Relaxed structures: R-3 CaPtF6(01-12) on R-3 CaSnF6(01-12)

1 cell of CaPtF6(01-12) on 1 of CaSnF6(01-12), with [2-1-10] along [2-1-10]; the film is strained by +2.1% and +1.9% in the plane and −0.5% along its normal. The learned potential PET-MAD placed the film on the substrate, for up to three pairs of terminations. DFT then relaxed up to 6 Å on each side of the interface, with the rest of the substrate held and the rest of the film rigid, and the same atoms of each slab alone.

The interface (10 Ca, 60 F, 5 Pt and 5 Sn atoms), relaxed in r2SCAN+rVV10:
80
Lattice="5.1763 0 0 0 5.8886 0 0 0 51.2" pbc="T T F"
F 3.514 5.85 6.628
F 1.763 3.859 7.745
F 1.031 0.696 7.809
Sn 2.648 5.557 8.316
Ca 0.065 2.577 8.432
F 4.184 4.454 8.937
F 3.439 1.381 8.972
F 1.885 5.275 10.126
F 0.814 2.3 10.483
F 4.377 0.304 11.666
F 3.591 3.021 11.674
Sn 0 2.008 12.259
Ca 2.588 4.952 12.259
F 1.595 0.998 12.848
F 0.801 3.715 12.854
F 4.382 1.703 14.044
F 3.382 4.588 14.336
F 1.787 2.576 15.526
F 0.993 5.292 15.532
Ca 0 1.338 16.121
Sn 2.588 4.283 16.121
F 3.389 0.101 16.717
F 4.183 3.274 16.711
F 1.794 3.978 17.907
F 0.794 0.974 18.199
F 3.581 1.678 19.394
F 4.375 4.851 19.389
Sn 0 0.669 19.984
Ca 2.588 3.614 19.984
F 0.803 2.37 20.574
F 1.591 5.548 20.56
F 4.402 0.383 21.775
F 3.305 3.287 22.086
F 1.729 1.305 23.318
F 0.937 4.02 23.327
Ca 5.118 0.069 23.891
Sn 2.537 3.013 23.878
F 4.139 2.013 24.439
F 3.339 4.719 24.448
F 1.79 2.721 25.68
F 0.764 5.623 25.983
F 3.591 0.475 27.11
F 4.315 3.668 27.138
Pt 5.122 5.335 27.717
Ca 2.538 2.39 27.759
F 0.754 1.111 28.303
F 1.477 4.314 28.338
F 4.309 5.04 29.456
F 3.493 2.038 29.78
F 1.849 0.055 30.913
F 1.117 2.748 30.868
Pt 2.648 1.728 31.497
Ca 0.048 4.677 31.485
F 4.2 0.738 32.124
F 3.449 3.388 32.091
F 1.778 1.421 33.202
F 0.923 4.288 33.53
F 4.432 2.333 34.641
F 3.677 4.981 34.607
Pt 0.057 3.993 35.25
Ca 2.647 1.049 35.25
F 1.612 3.003 35.889
F 0.861 5.654 35.856
F 4.367 3.687 36.968
F 3.511 0.665 37.295
F 1.089 1.357 38.372
F 1.844 4.598 38.406
Pt 2.645 0.369 39.015
Ca 0.059 3.314 39.016
F 3.444 2.041 39.614
F 4.167 5.233 39.666
F 1.769 0.061 40.723
F 0.901 2.989 41.084
F 4.452 0.986 42.267
F 3.737 3.709 42.309
Ca 2.629 5.617 42.716
Pt 0.094 2.649 42.859
F 1.634 1.601 43.41
F 0.925 4.314 43.45
F 4.462 2.329 44.552

The strained slab of R-3 CaPtF6(01-12) alone (5 Ca, 30 F and 5 Pt atoms), relaxed in r2SCAN+rVV10:
40
Lattice="5.1763 0 0 0 5.8886 0 0 0 32" pbc="T T F"
F 0.835 5.652 6.723
F 4.357 3.675 7.814
F 3.663 0.505 7.863
Pt 0.018 5.334 8.41
Ca 2.649 2.371 8.525
F 0.847 1.106 9.004
F 1.549 4.264 8.96
F 4.371 4.986 10.177
F 3.511 2.027 10.535
F 1.124 2.744 11.61
F 1.854 0.049 11.66
Pt 2.649 1.722 12.248
Ca 0.041 4.674 12.217
F 3.448 3.383 12.84
F 4.2 0.733 12.873
F 1.778 1.416 13.952
F 0.923 4.283 14.279
F 4.431 2.328 15.39
F 3.676 4.976 15.357
Ca 2.646 1.044 16
Pt 0.056 3.988 15.999
F 1.612 2.998 16.638
F 0.86 5.648 16.605
F 4.366 3.681 17.717
F 3.511 0.659 18.044
F 1.088 1.352 19.122
F 1.843 4.593 19.155
Pt 2.644 0.364 19.764
Ca 0.058 3.309 19.765
F 3.443 2.036 20.364
F 4.166 5.228 20.416
F 1.769 0.056 21.472
F 0.9 2.984 21.833
F 4.451 0.981 23.017
F 3.736 3.704 23.059
Ca 2.628 5.612 23.466
Pt 0.093 2.644 23.609
F 1.634 1.596 24.159
F 0.924 4.309 24.199
F 4.462 2.324 25.302
